Relaxed structures: amorphous Co67Fe19P14

A learned potential made each cell by melting and quenching, and DFT then relaxed it at 0 K.

A cell of the glass, with its volume free (Co66Fe19P14), relaxed in r2SCAN:
99
Lattice="10.3389 0 0 0 10.3389 0 0 0 10.3389" pbc="T T T"
Fe 2.887 4.132 0.168
Co 8.781 10.089 0.213
P 6.61 3.997 0.31
Co 5.06 8.042 0.562
Fe 2.308 8.267 0.611
Fe 3.644 0.205 0.746
Co 1.204 5.704 0.695
P 8.357 6.701 0.739
Co 10.172 8.097 0.688
Fe 9.428 2.167 1.029
Fe 1.14 0.382 1.3
Co 9.207 4.725 1.415
Co 3.684 6.353 1.387
Co 1.001 3.24 1.722
Co 7.412 8.458 1.673
Co 3.122 2.271 1.776
Co 4.978 3.921 1.796
Co 5.61 1.501 2.038
Co 6.691 5.862 1.964
P 5.526 9.671 2.085
Co 7.386 3.27 2.226
P 9.375 9.465 2.314
Fe 7.99 0.889 2.377
P 1.407 6.927 2.419
Co 2.765 4.551 2.629
Fe 3.343 8.984 2.571
Co 9.318 7.154 2.87
Co 5.262 7.742 3.139
Fe 1.076 8.948 3.148
Co 0.49 5.085 3.218
P 4.732 5.596 3.226
Co 2.456 0.724 3.399
Co 0.055 0.914 3.436
Co 9.544 3.058 3.437
Co 8.409 5.116 3.711
Co 4.272 2.635 3.773
Co 2.934 6.721 3.909
Co 6.918 9.707 3.909
Co 1.667 3.005 4.008
P 6.55 1.981 4.099
Fe 6.208 4.236 4.138
Co 7.254 7.332 4.204
Fe 4.684 0.28 4.378
Co 9.297 9.074 4.517
Co 0.658 7.073 4.745
Co 8.437 1.062 4.943
Co 3.5 4.42 5.016
Co 3.162 8.69 5.106
Co 5.047 6.306 5.265
Fe 8.247 3.478 5.426
Co 1.332 10.175 5.425
Co 5.585 8.619 5.53
Fe 2.908 1.765 5.579
Co 0.203 2.159 5.585
Co 0.138 4.697 5.568
Co 8.85 6.534 5.579
Co 6.455 0.581 6.135
Co 5.152 2.682 6.19
P 6.316 4.735 6.335
Fe 2.415 6.238 6.27
P 0.046 8.553 6.309
Fe 7.824 8.947 6.378
Co 2.036 3.681 6.602
Fe 3.886 10.28 6.805
Fe 9.698 0.383 6.875
Co 6.556 6.856 7.078
Co 4.121 7.673 7.099
Co 0.272 6.575 7.282
Co 7.935 2.178 7.44
Co 8.325 4.836 7.36
Co 4.271 5.188 7.444
Co 1.563 1.279 7.493
Co 1.914 8.586 7.488
Co 10.219 3.25 7.661
P 8.517 6.974 7.936
Fe 5.857 9.188 7.946
Co 5.594 1.243 8.241
Co 3.655 3.067 8.231
Co 6.193 3.595 8.333
Co 7.783 0.106 8.462
Co 1.633 4.938 8.495
Co 9.712 8.778 8.455
P 3.339 0.917 8.879
P 5.333 6.997 8.939
Fe 9.822 1.31 9.13
Co 3.806 9.098 9.115
Co 3.122 6.699 9.212
P 1.019 7.329 9.266
Co 8.499 3.626 9.44
Co 7.176 5.767 9.411
Fe 1.322 9.913 9.413
Co 9.659 5.856 9.492
Co 7.386 8.21 9.467
Co 1.719 2.121 9.837
Co 4.86 5.042 9.858
P 0.275 3.854 10.01
Co 7.255 1.837 10.196
Co 4.794 2.364 10.223
Co 6.133 10.166 10.314

A cell of the glass, with its volume free (Co68Fe19P14), relaxed in r2SCAN:
101
Lattice="10.3954 0 0 0 10.3954 0 0 0 10.3954" pbc="T T T"
Co 4.021 5.865 0.083
Co 7.412 8.739 0.188
Co 1.183 2.554 0.349
Co 1.695 5.043 0.41
Fe 9.843 4.121 0.614
Co 5.1 8.06 0.634
Fe 5.13 1.796 0.682
P 7.348 0.539 0.754
P 0.64 7.052 0.837
Co 1.51 9.1 0.776
Co 8.883 7.064 0.9
Co 7.383 2.724 1.176
Co 3.669 9.949 1.435
Co 9.385 9.962 1.37
Co 7.504 5.112 1.628
Co 2.839 7.249 1.75
Co 1.316 0.739 1.967
Co 3.195 2.134 2.024
P 7.031 7.434 2.014
Co 9.677 2.049 2.111
Co 5.257 6.186 2.065
Co 3.1 4.777 2.246
Co 6.035 9.739 2.18
Co 5.265 3.845 2.269
Co 0.672 5.694 2.549
Co 0.021 8.224 2.681
Co 1.178 3.27 2.827
P 9.29 4.326 2.79
Co 7.899 0.823 3.14
Co 5.635 1.774 3.23
Fe 4.401 8.306 3.29
Co 2.084 9.24 3.309
Co 7.5 3.179 3.408
Co 8.75 6.528 3.37
P 3.962 0.424 3.457
Fe 8.263 8.92 3.594
Fe 10.279 0.071 3.755
Fe 6.671 5.186 4.039
Fe 3.619 3.233 4.131
Co 4.389 5.801 4.149
Co 6.39 7.541 4.169
Co 2.067 1.165 4.318
P 0.862 6.988 4.291
Co 9.479 2.506 4.525
Co 2.103 5.09 4.564
Fe 6.017 10.021 4.636
Fe 10.028 4.973 4.881
Co 2.855 7.477 4.875
P 1.32 3.033 5.111
Fe 6.968 1.827 5.262
P 8.448 0.08 5.418
Co 3.54 9.763 5.38
P 7.977 6.434 5.471
Co 1.236 9.311 5.642
Co 5.303 4.003 5.671
Co 9.766 7.581 5.682
Fe 4.507 1.563 5.797
Fe 7.904 3.969 5.989
Co 0.162 0.978 6.08
Fe 4.973 8.061 6.087
Co 7.46 8.59 6.224
Co 3.768 5.779 6.382
Co 2.79 3.625 6.631
Co 10.293 3.401 6.721
Co 1.166 5.826 6.747
Co 2.391 1.073 6.883
Fe 6.264 6.234 6.979
Fe 6.391 0.25 7.211
P 6.222 2.675 7.236
Co 9.108 5.583 7.219
Co 2.621 7.919 7.187
Co 8.527 1.703 7.258
Co 9.568 9.638 7.273
P 0.234 7.682 7.691
Fe 4.079 9.946 7.71
Co 4.772 4.396 8.163
Co 7.084 4.432 8.248
Co 8.276 7.58 8.333
Fe 1.473 9.698 8.317
Co 0.428 1.629 8.438
Co 4.504 1.859 8.405
Co 4.427 7.054 8.435
Co 6.151 8.532 8.4
Co 2.723 5.328 8.529
P 2.466 2.66 8.592
Co 0.858 4.09 8.702
Co 9.056 3.469 8.781
Co 8.047 10.22 8.916
Co 6.873 1.992 9.232
Co 10.207 6.115 9.332
Fe 1.922 7.283 9.398
Co 6.389 6.476 9.737
Co 9.929 8.642 9.672
Co 3.49 8.872 9.68
P 8.239 5.355 9.871
Co 5.482 10.262 9.862
Co 2.851 0.835 9.97
P 0.4 0.321 10.189
Co 9.074 1.661 10.23
Co 3.535 3.48 10.38
Fe 5.863 4.189 10.355

A cell of the glass, with its volume free (Co66Fe19P14), relaxed in r2SCAN:
99
Lattice="10.3401 0 0 0 10.3401 0 0 0 10.3401" pbc="T T T"
Co 5.48 3.421 0.192
P 7.309 4.551 0.414
Co 8.098 10.324 0.407
Co 7.661 2.288 0.547
Co 4.131 7.119 0.5
Co 3.676 9.61 0.453
Co 10.064 1.588 0.572
Co 6.535 6.875 0.808
Co 0.785 3.782 0.968
Co 2.183 1.643 1.306
P 4.24 5.005 1.292
Co 2.06 5.971 1.276
Fe 5.897 0.856 1.444
Co 8.844 8.177 1.545
Fe 8.761 5.843 1.554
Fe 0.174 9.937 1.876
Co 4.362 2.617 2.007
P 0.475 7.304 2.015
Fe 8.859 3.462 2.092
Co 2.533 8.303 2.225
Co 4.979 8.541 2.224
P 7.042 9.294 2.183
Co 6.169 4.684 2.36
Co 8.594 1.06 2.523
Co 3.846 0.279 2.558
Co 2.645 4.254 2.766
Co 0.558 2.355 2.877
Co 0.196 4.941 2.992
Co 4.316 6.426 3.014
Co 6.745 2.46 3.141
Co 6.979 7.016 3.088
Co 1.781 0.163 3.522
P 2.733 2.216 3.604
Fe 9.356 6.926 3.836
Co 8.048 4.94 3.884
Co 8.338 9.123 3.903
Co 5.759 10.196 3.917
Fe 1.894 6.433 3.962
Co 0.634 8.58 4.003
P 9.954 0.374 4.234
Co 4.73 3.287 4.266
Co 3.409 8.83 4.28
Fe 9.337 2.902 4.593
Co 5.887 5.438 4.694
Co 5.502 7.864 4.692
Co 7.76 1.001 4.809
Co 1.337 4.009 4.788
Co 3.625 0.865 5.1
Co 3.58 5.315 5.15
Co 1.112 1.645 5.255
P 5.661 1.584 5.427
Co 7.164 3.454 5.392
Fe 9.652 5.158 5.596
Co 7.663 7.25 5.555
P 0.376 7.325 5.835
Co 1.777 9.596 6.007
Fe 3.081 3.202 6.122
Co 9.551 9.28 6.08
Fe 6.97 9.471 6.146
Fe 2.932 7.427 6.361
Co 4.496 9.269 6.386
Co 9.298 1.247 6.518
Co 1.565 5.486 6.627
Co 5.199 6.583 6.648
Co 5.34 3.932 6.725
Fe 7.345 5.446 6.986
P 2.283 1.231 7.052
Co 7.05 1.683 7.15
Co 0.695 3.149 7.069
Co 8.788 3.502 7.175
Co 4.498 1.364 7.426
Co 3.621 5.212 7.7
Fe 8.899 7.657 7.681
Co 1.028 7.965 7.893
Co 0.372 0.161 8.006
Co 9.991 5.534 8.005
Co 6.471 7.887 8.013
Fe 7.976 9.949 8.307
Co 2.782 9.935 8.378
P 5.03 9.814 8.459
P 4.445 3.221 8.641
Fe 7.015 3.558 8.647
Co 3.914 7.747 8.61
Co 8.942 1.698 8.831
P 1.124 4.233 8.993
Co 2.132 6.155 9.15
Fe 1.48 2.013 9.209
Fe 5.393 5.682 9.174
Co 7.934 5.973 9.231
Fe 6.294 1.202 9.311
Co 9.32 3.928 9.811
P 7.989 8.058 9.848
Co 9.967 9.221 9.797
Co 4.008 1.435 10.037
Co 10.194 6.766 10.068
P 1.555 0.049 10.235
Co 2.97 3.862 10.229
Co 5.966 9.087 10.234
Fe 1.828 8.15 10.256

A cell of the glass, with its volume free (Co68Fe19P14), relaxed in r2SCAN:
101
Lattice="10.4141 0 0 0 10.4141 0 0 0 10.4141" pbc="T T T"
Fe 4.424 3.848 0.007
Co 0.642 3.666 0.064
P 2.805 9.639 0.06
Co 1.139 0.546 0.325
Co 9.953 5.883 0.495
Co 9.561 10.084 0.914
Co 7.629 6.439 0.957
P 4.547 1.63 1.095
Co 3.07 7.597 1.08
Co 6.728 2.4 1.234
Co 8.895 3.754 1.236
Fe 2.542 2.966 1.302
P 0.04 2.049 1.46
Co 5.35 7.992 1.466
P 5.37 5.406 1.6
Co 9.663 7.882 1.851
Co 7.504 8.864 1.865
Co 6.083 0.234 1.992
Co 3.179 5.323 2.012
Co 1.203 6.625 2.059
Co 3.831 9.641 2.091
Co 8.557 1.271 2.348
Fe 1.39 9.082 2.278
Co 0.668 4.335 2.463
Co 7.105 4.453 2.514
Co 2.158 0.957 2.597
Co 4.811 3.43 2.554
Co 9.118 5.824 2.82
Co 6.463 6.732 3.072
P 9.484 9.661 3.268
Co 4.359 1.239 3.414
Co 0.389 2.134 3.622
Co 2.625 3.422 3.648
Co 6.688 2.058 3.661
Fe 3.471 7.51 3.685
Co 5.505 8.925 3.75
Fe 8.89 3.51 3.82
Co 8.186 7.879 4.048
Co 0.278 7.626 4.139
Co 7.454 10.236 4.089
Fe 1.83 5.644 4.245
Co 4.162 5.184 4.276
Co 3.196 9.831 4.318
P 6.111 4.1 4.378
Co 0.81 10.206 4.426
P 9.945 5.404 4.834
Co 7.681 5.478 4.85
Co 2.311 1.656 4.992
Fe 8.999 1.368 5.061
Co 5.514 6.969 5.183
Co 5.551 0.425 5.327
Co 4.596 2.788 5.263
Fe 0.561 3.372 5.673
Co 7.5 3.029 5.827
Fe 9.232 9.477 5.849
Fe 1.706 8.451 5.873
Co 6.849 8.795 5.959
Co 2.793 4.163 6.119
Co 9.206 7.166 6.138
Co 3.399 6.586 6.18
Fe 4.378 8.796 6.202
P 2.818 0.082 6.41
Co 5.555 4.862 6.42
Co 0.921 6.098 6.436
Fe 0.465 0.671 6.681
P 7.265 6.5 6.694
P 5.877 1.963 6.922
Co 9.009 4.737 6.863
Co 2.356 2.104 7.361
Co 9.347 2.414 7.385
Co 7.6 0.627 7.477
Co 0.131 8.475 7.689
Co 5.509 7.053 7.797
Fe 4.443 0.507 7.883
Co 0.869 4.224 7.938
Co 4.446 3.167 7.959
Co 8.025 8.514 7.961
P 1.955 7.249 8.102
Co 7.152 3.409 8.167
Co 3.36 5.447 8.239
P 5.826 9.245 8.207
Co 1.908 10.108 8.42
Fe 10.118 6.346 8.614
P 5.573 4.956 8.657
Fe 9.7 10.314 8.846
Co 0.623 1.899 8.907
Co 7.731 6.064 8.875
Co 3.688 8.172 9.048
P 2.503 3.519 9.203
Co 9.194 4.138 9.2
Fe 5.954 1.772 9.473
Co 3.27 1.513 9.717
Fe 8.586 1.994 9.911
Co 6.536 8.02 9.919
Co 8.963 8.087 10.02
Fe 2.003 5.75 10.227
Co 4.723 6.31 10.189
Co 1.001 8.218 10.155
Co 4.952 10.054 10.246
Fe 7.44 10.247 10.187
Co 6.925 4.375 10.397
